Relaxed crystal structures

ZrIrAs (F-43m), relaxed in PBE:
{"group": "F-43m", "cell": {"a": 6.155}, "sites": [["Zr", "4b", 0.5, 0.5, 0.5], ["As", "4a", 0, 0, 0], ["Ir", "4c", 0.25, 0.25, 0.25]]}

ZrIrAs (Pnma), no spin, relaxed in PBE:
{"group": "Pnma", "cell": {"a": 6.669, "b": 3.983, "c": 7.614}, "sites": [["Zr", "4c", 0.0266, 0.25, 0.6822], ["Ir", "4c", 0.1415, 0.25, 0.0634], ["As", "4c", 0.2565, 0.25, 0.3787]]}

K2PtAs2 (Cmcm), no spin, relaxed in PBE:
{"group": "Cmcm", "cell": {"a": 6.5, "b": 14.516, "c": 6.177}, "sites": [["K", "4c", 0, 0.4221, 0.25], ["K", "4c", 0, 0.796, 0.25], ["Pt", "4a", 0, 0, 0], ["As", "8g", 0.1887, 0.1097, 0.25]]}

Rb2PtAs2 (Cmcm), relaxed in PBE:
{"group": "Cmcm", "cell": {"a": 6.794, "b": 14.778, "c": 6.395}, "sites": [["Rb", "4c", 0, 0.4183, 0.25], ["Rb", "4c", 0, 0.7941, 0.25], ["Pt", "4a", 0, 0, 0], ["As", "8g", 0.1801, 0.1041, 0.25]]}

PtAs2 (Pa-3), no spin, relaxed in PBE:
{"group": "Pa-3", "cell": {"a": 6.058}, "sites": [["Pt", "4a", 0, 0, 0], ["As", "8c", 0.3834, 0.3834, 0.3834]]}

Rb3As (P63/mmc), no spin, relaxed in PBE:
{"group": "P6_3/mmc", "cell": {"a": 6.175, "c": 10.885}, "sites": [["Rb", "2b", 0, 0, 0.25], ["Rb", "4f", "1/3", "2/3", 0.5782], ["As", "2c", "1/3", "2/3", 0.25]]}
